Relaxed structures: P-3m1 SrMg2Sb2(0001) on P63/mmc MoTe2(0001)

4 cells of SrMg2Sb2(0001) on 7 of MoTe2(0001), with [2-1-10] along [5-4-10]; the film is strained by −0.5% and −0.5% in the plane and +0.3% along its normal. The learned potential PET-MAD placed the film on the substrate, for up to three pairs of terminations. DFT then relaxed up to 6 Å on each side of the interface, with the rest of the substrate held and the rest of the film rigid, and the same atoms of each slab alone.

The interface (24 Mg, 28 Mo, 24 Sb, 12 Sr and 56 Te atoms), relaxed in r2SCAN+rVV10:
144
Lattice="-1.7729 9.2123 0 -7.0916 -6.1415 0 0 0 64" pbc="T T F"
Te -7.097 -2.047 7.499
Te -3.551 -2.047 7.499
Te -5.324 1.024 7.499
Te -1.778 1.024 7.499
Te -7.097 4.094 7.499
Te -3.551 4.094 7.499
Te -1.778 7.165 7.499
Mo -7.099 -4.094 9.289
Mo -5.326 -1.023 9.289
Mo -1.78 -1.023 9.289
Mo -7.099 2.048 9.289
Mo -3.553 2.048 9.289
Mo -5.326 5.119 9.289
Mo -1.78 5.119 9.289
Te -7.098 -2.047 11.083
Te -3.552 -2.047 11.083
Te -5.325 1.023 11.083
Te -1.779 1.023 11.083
Te -7.098 4.094 11.083
Te -3.552 4.094 11.083
Te -1.779 7.165 11.083
Te -7.092 -4.094 14.56
Te -5.319 -1.024 14.56
Te -1.773 -1.024 14.56
Te -7.092 2.047 14.56
Te -3.546 2.047 14.56
Te -5.319 5.118 14.56
Te -1.773 5.118 14.56
Mo -7.092 -2.047 16.356
Mo -3.546 -2.047 16.356
Mo -5.319 1.024 16.356
Mo -1.773 1.024 16.356
Mo -7.092 4.094 16.356
Mo -3.546 4.094 16.356
Mo -1.773 7.165 16.356
Te -7.092 -4.094 18.151
Te -5.319 -1.024 18.151
Te -1.773 -1.024 18.151
Te -7.092 2.047 18.151
Te -3.546 2.047 18.151
Te -5.319 5.118 18.151
Te -1.773 5.118 18.151
Te -7.092 -2.047 21.68
Te -3.546 -2.047 21.68
Te -5.319 1.024 21.68
Te -1.773 1.024 21.68
Te -7.092 4.094 21.68
Te -3.546 4.094 21.68
Te -1.773 7.165 21.68
Mo -7.092 -4.094 23.475
Mo -5.319 -1.024 23.475
Mo -1.773 -1.024 23.475
Mo -7.092 2.047 23.475
Mo -3.546 2.047 23.475
Mo -5.319 5.118 23.475
Mo -1.773 5.118 23.475
Te -7.092 -2.047 25.271
Te -3.546 -2.047 25.271
Te -5.319 1.024 25.271
Te -1.773 1.024 25.271
Te -7.092 4.094 25.271
Te -3.546 4.094 25.271
Te -1.773 7.165 25.271
Te -5.308 -1.018 28.721
Te -5.307 5.116 28.749
Te -7.067 -4.101 28.762
Te -1.754 -1.001 28.766
Te -7.095 2.047 28.767
Te -3.525 2.054 28.752
Te -1.769 5.129 28.753
Mo -7.073 -2.041 30.525
Mo -3.542 -2.037 30.524
Mo -5.306 1.017 30.527
Mo -3.536 4.097 30.545
Mo -1.759 1.049 30.566
Mo -7.061 4.091 30.563
Mo -1.777 7.159 30.569
Te -7.044 -4.071 32.349
Te -5.309 -1.021 32.298
Te -1.792 -0.998 32.347
Te -7.076 2.02 32.348
Te -3.554 2.053 32.349
Te -5.294 5.145 32.343
Te -1.754 5.101 32.347
Mg -6.127 -3.509 35.403
Mg -2.513 -0.459 35.388
Mg -6.967 1.149 35.39
Mg -3.42 4.187 35.446
Sb -5.199 -0.937 36.098
Sb -1.681 2.114 36.123
Sb -6.087 3.692 36.119
Sb -2.515 6.731 36.137
Sr -7.851 -1.455 38.202
Sr -4.324 1.62 38.203
Sr -8.745 3.158 38.201
Sr -5.196 6.24 38.201
Sb -6.085 -3.495 40.224
Sb -2.54 -0.424 40.224
Sb -6.972 1.111 40.224
Sb -3.426 4.182 40.224
Mg -5.199 -0.936 41.125
Mg -1.653 2.135 41.125
Mg -6.085 3.67 41.125
Mg -2.54 6.741 41.125
Mg -6.084 -3.495 43.126
Mg -2.539 -0.424 43.126
Mg -6.971 1.111 43.126
Mg -3.425 4.182 43.126
Sb -5.199 -0.936 44.028
Sb -1.653 2.134 44.028
Sb -6.085 3.67 44.028
Sb -2.539 6.741 44.028
Sr -7.858 -1.448 46.051
Sr -4.312 1.622 46.051
Sr -8.745 3.158 46.051
Sr -5.199 6.229 46.051
Sb -6.085 -3.495 48.074
Sb -2.54 -0.424 48.074
Sb -6.972 1.111 48.074
Sb -3.426 4.182 48.074
Mg -5.199 -0.936 48.975
Mg -1.653 2.135 48.975
Mg -6.085 3.67 48.975
Mg -2.54 6.741 48.975
Mg -6.084 -3.495 50.977
Mg -2.539 -0.424 50.977
Mg -6.971 1.111 50.977
Mg -3.425 4.182 50.977
Sb -5.199 -0.936 51.879
Sb -1.653 2.134 51.879
Sb -6.085 3.67 51.879
Sb -2.539 6.741 51.879
Sr -7.855 -1.448 53.879
Sr -4.31 1.623 53.879
Sr -8.742 3.158 53.879
Sr -5.196 6.229 53.879
Sb -6.086 -3.495 55.992
Sb -2.54 -0.425 55.992
Sb -6.972 1.111 55.992
Sb -3.426 4.182 55.992
Mg -5.201 -0.934 56.558
Mg -1.655 2.137 56.558
Mg -6.088 3.672 56.558
Mg -2.542 6.743 56.558

The strained slab of P-3m1 SrMg2Sb2(0001) alone (24 Mg, 24 Sb and 12 Sr atoms), relaxed in r2SCAN+rVV10:
60
Lattice="-1.7729 9.2123 0 -7.0916 -6.1415 0 0 0 34.56" pbc="T T F"
Mg -6.084 -3.488 6.772
Mg -2.538 -0.418 6.772
Mg -6.97 1.118 6.772
Mg -3.425 4.189 6.772
Sb -5.196 -0.93 7.34
Sb -1.65 2.14 7.34
Sb -6.082 3.676 7.34
Sb -2.536 6.747 7.34
Sr -7.852 -1.445 9.452
Sr -4.306 1.626 9.452
Sr -8.739 3.162 9.452
Sr -5.193 6.232 9.452
Sb -6.078 -3.49 11.453
Sb -2.532 -0.419 11.453
Sb -6.964 1.116 11.453
Sb -3.418 4.187 11.453
Mg -5.191 -0.931 12.355
Mg -1.646 2.14 12.355
Mg -6.078 3.675 12.355
Mg -2.532 6.746 12.355
Mg -6.077 -3.49 14.356
Mg -2.531 -0.419 14.356
Mg -6.963 1.116 14.356
Mg -3.417 4.187 14.356
Sb -5.191 -0.931 15.258
Sb -1.645 2.139 15.258
Sb -6.077 3.675 15.258
Sb -2.532 6.746 15.258
Sr -7.85 -1.443 17.281
Sr -4.305 1.627 17.281
Sr -8.737 3.163 17.281
Sr -5.191 6.234 17.281
Sb -6.078 -3.49 19.304
Sb -2.532 -0.419 19.304
Sb -6.964 1.116 19.304
Sb -3.418 4.187 19.304
Mg -5.191 -0.931 20.205
Mg -1.646 2.14 20.205
Mg -6.078 3.675 20.205
Mg -2.532 6.746 20.205
Mg -6.077 -3.49 22.207
Mg -2.531 -0.419 22.207
Mg -6.963 1.116 22.207
Mg -3.417 4.187 22.207
Sb -5.191 -0.931 23.109
Sb -1.645 2.139 23.109
Sb -6.077 3.675 23.109
Sb -2.532 6.746 23.109
Sr -7.848 -1.443 25.109
Sr -4.302 1.628 25.109
Sr -8.734 3.163 25.109
Sr -5.188 6.234 25.109
Sb -6.078 -3.49 27.221
Sb -2.532 -0.42 27.221
Sb -6.964 1.116 27.221
Sb -3.419 4.187 27.221
Mg -5.194 -0.929 27.788
Mg -1.648 2.142 27.788
Mg -6.08 3.677 27.788
Mg -2.534 6.748 27.788
